Relaxed structures: F-43m AlP(110) on R-3m GeSb2Te4(0001)

4 cells of AlP(110) on 5 of GeSb2Te4(0001), with [1-10] along [10-10]; the film is strained by −2.5% and −4.5% in the plane and +2.1% along its normal. The learned potential PET-MAD placed the film on the substrate, for up to three pairs of terminations. DFT then relaxed up to 6 Å on each side of the interface, with the rest of the substrate held and the rest of the film rigid, and the same atoms of each slab alone.

The interface (40 Al, 10 Ge, 40 P, 20 Sb and 40 Te atoms), relaxed in r2SCAN+rVV10:
150
Lattice="0 7.3783 0 -10.6496 -3.6891 0 0 0 60.48" pbc="T T F"
Te -10.648 -1.229 7.66
Te -6.388 -1.229 7.66
Te -8.518 2.46 7.66
Te -4.258 2.46 7.66
Te -2.128 6.149 7.66
Sb -8.514 -2.457 9.359
Sb -10.644 1.232 9.359
Sb -6.384 1.232 9.359
Sb -2.124 1.232 9.359
Sb -4.254 4.921 9.359
Te -10.648 -3.687 11.369
Te -8.518 0.002 11.369
Te -4.259 0.002 11.369
Te -6.389 3.692 11.369
Te -2.129 3.692 11.369
Ge -6.39 -1.23 13.026
Ge -8.52 2.459 13.026
Ge -4.26 2.459 13.026
Ge 0 2.459 13.026
Ge -2.13 6.149 13.026
Te -8.52 -2.459 14.715
Te -6.39 1.23 14.715
Te -2.13 1.23 14.715
Te -4.26 4.919 14.715
Te 0 4.919 14.715
Sb -8.52 0 16.723
Sb -4.26 0 16.723
Sb 0 0 16.723
Sb -6.39 3.689 16.723
Sb -2.13 3.689 16.723
Te -6.39 -1.23 18.423
Te -8.52 2.459 18.423
Te -4.26 2.459 18.423
Te 0 2.459 18.423
Te -2.13 6.149 18.423
Te -8.52 -2.459 21.379
Te -6.39 1.23 21.379
Te -2.13 1.23 21.379
Te -4.26 4.919 21.379
Te 0 4.919 21.379
Sb -8.52 0 23.079
Sb -4.26 0 23.079
Sb 0 0 23.079
Sb -6.39 3.689 23.079
Sb -2.13 3.689 23.079
Te -6.39 -1.23 25.087
Te -8.52 2.459 25.087
Te -4.26 2.459 25.087
Te 0 2.459 25.087
Te -2.13 6.149 25.087
Ge -8.52 -2.459 26.776
Ge -6.39 1.23 26.776
Ge -2.13 1.23 26.776
Ge -4.26 4.919 26.776
Ge 0 4.919 26.776
Te -10.64 -3.685 28.405
Te -8.557 0.005 28.425
Te -4.264 0.021 28.355
Te -6.382 3.704 28.506
Te -2.174 3.671 28.53
Sb -6.383 -1.194 30.384
Sb -2.111 6.192 30.39
Sb -10.625 -1.159 30.455
Sb -4.234 2.518 30.489
Sb -8.499 2.428 30.577
Te -4.272 4.966 32.025
Te -8.399 -2.441 32.093
Te -2.054 1.267 32.218
Te -0.128 4.938 32.155
Te -6.539 1.234 32.395
P -9.515 -0.511 34.759
P -4.188 -0.52 34.758
P -9.527 3.131 34.759
P -4.19 3.161 34.786
Al -8.146 1.312 35.04
Al -2.874 1.321 35.12
Al -8.31 -2.382 35.232
Al -3.012 5.01 35.375
Al -10.588 -0.52 36.838
Al -5.29 -0.508 36.836
Al -10.589 3.153 36.844
P -6.708 1.321 36.88
P -1.345 1.316 36.88
Al -5.284 3.146 36.855
P -6.683 5.006 36.895
P -1.351 5.007 36.961
Al -7.962 -2.367 38.881
P -9.37 -0.526 38.866
P -4.053 -0.517 38.858
Al -7.97 1.319 38.877
Al -2.631 1.318 38.868
P -9.366 3.167 38.867
P -4.048 3.156 38.87
Al -2.662 5.01 38.912
Al -10.629 -0.524 40.856
Al -5.304 -0.524 40.856
P -6.692 1.321 40.855
P -1.368 1.321 40.855
Al -10.629 3.165 40.856
Al -5.304 3.165 40.856
P -6.692 5.01 40.855
P -1.368 5.01 40.855
Al -7.966 -2.369 42.828
P -9.355 -0.524 42.828
P -4.03 -0.524 42.828
Al -7.966 1.32 42.828
Al -2.641 1.32 42.828
P -9.355 3.165 42.828
P -4.03 3.165 42.828
Al -2.641 5.01 42.828
Al -10.629 -0.524 44.801
Al -5.304 -0.524 44.801
P -6.692 1.321 44.8
P -1.368 1.321 44.8
Al -10.629 3.165 44.801
Al -5.304 3.165 44.801
P -6.692 5.01 44.8
P -1.368 5.01 44.8
Al -7.966 -2.369 46.773
P -9.355 -0.524 46.773
P -4.03 -0.524 46.773
Al -7.966 1.32 46.773
Al -2.641 1.32 46.773
P -9.355 3.165 46.773
P -4.03 3.165 46.773
Al -2.641 5.01 46.773
Al -5.326 -0.522 48.712
Al -5.326 3.167 48.712
Al -0.001 3.167 48.712
Al -0.001 6.856 48.712
P -6.722 1.322 48.766
P -1.397 1.322 48.766
P -6.722 5.011 48.766
P -1.397 5.011 48.766
P -9.354 -0.524 50.676
P -4.029 -0.524 50.676
P -9.354 3.165 50.676
P -4.029 3.165 50.676
Al -7.957 -2.369 50.807
Al -7.957 1.32 50.807
Al -2.632 1.32 50.807
Al -2.632 5.009 50.807
Al -5.72 -0.523 52.252
Al -5.72 3.166 52.252
Al -0.395 3.166 52.252
Al -0.395 6.855 52.252
P -6.868 -2.369 52.904
P -6.868 1.32 52.904
P -1.543 1.32 52.904
P -1.543 5.009 52.904

The strained slab of F-43m AlP(110) alone (40 Al and 40 P atoms), relaxed in r2SCAN+rVV10:
80
Lattice="0 7.3783 0 -10.6496 -3.6891 0 0 0 32" pbc="T T F"
P -9.547 -0.521 6.882
P -4.222 -0.521 6.882
P -9.547 3.168 6.882
P -4.222 3.168 6.882
Al -8.381 -2.365 7.527
Al -8.381 1.324 7.527
Al -3.056 1.323 7.527
Al -3.056 5.013 7.527
Al -10.625 -0.522 8.983
Al -5.3 -0.522 8.982
Al -10.625 3.168 8.983
Al -5.3 3.167 8.982
P -6.704 1.323 9.116
P -1.379 1.323 9.116
P -6.704 5.012 9.116
P -1.379 5.012 9.116
P -9.402 -0.522 11.031
P -4.077 -0.522 11.031
P -9.402 3.168 11.031
P -4.077 3.167 11.031
Al -7.995 -2.366 11.086
Al -7.995 1.323 11.086
Al -2.671 1.323 11.087
Al -2.671 5.012 11.087
Al -10.642 -0.522 13.039
Al -5.318 -0.522 13.039
P -6.706 1.323 13.039
P -1.382 1.323 13.039
Al -10.642 3.167 13.039
Al -5.318 3.167 13.039
P -6.706 5.012 13.039
P -1.382 5.012 13.039
Al -7.98 -2.367 15.011
P -9.369 -0.522 15.011
P -4.044 -0.522 15.011
Al -7.98 1.322 15.011
Al -2.655 1.322 15.011
P -9.369 3.167 15.011
P -4.044 3.167 15.011
Al -2.655 5.011 15.011
Al -10.642 -0.522 16.984
Al -5.318 -0.522 16.984
P -6.706 1.323 16.984
P -1.382 1.323 16.984
Al -10.642 3.167 16.984
Al -5.318 3.167 16.984
P -6.706 5.012 16.984
P -1.382 5.012 16.984
Al -7.98 -2.367 18.956
P -9.369 -0.522 18.956
P -4.044 -0.522 18.956
Al -7.98 1.322 18.956
Al -2.655 1.322 18.956
P -9.369 3.167 18.956
P -4.044 3.167 18.956
Al -2.655 5.011 18.956
Al -5.34 -0.52 20.895
P -6.736 1.324 20.95
P -1.411 1.324 20.95
Al -5.34 3.169 20.895
Al -0.015 3.169 20.895
P -6.736 5.013 20.95
P -1.411 5.013 20.95
Al -0.015 6.858 20.895
P -9.368 -0.522 22.859
P -4.043 -0.522 22.859
P -9.368 3.167 22.859
P -4.043 3.167 22.859
Al -7.971 -2.367 22.99
Al -7.971 1.322 22.99
Al -2.646 1.322 22.99
Al -2.646 5.011 22.99
Al -5.734 -0.521 24.435
Al -5.734 3.168 24.435
Al -0.409 3.168 24.435
Al -0.409 6.857 24.435
P -6.882 -2.367 25.088
P -6.882 1.322 25.088
P -1.557 1.322 25.088
P -1.557 5.011 25.088
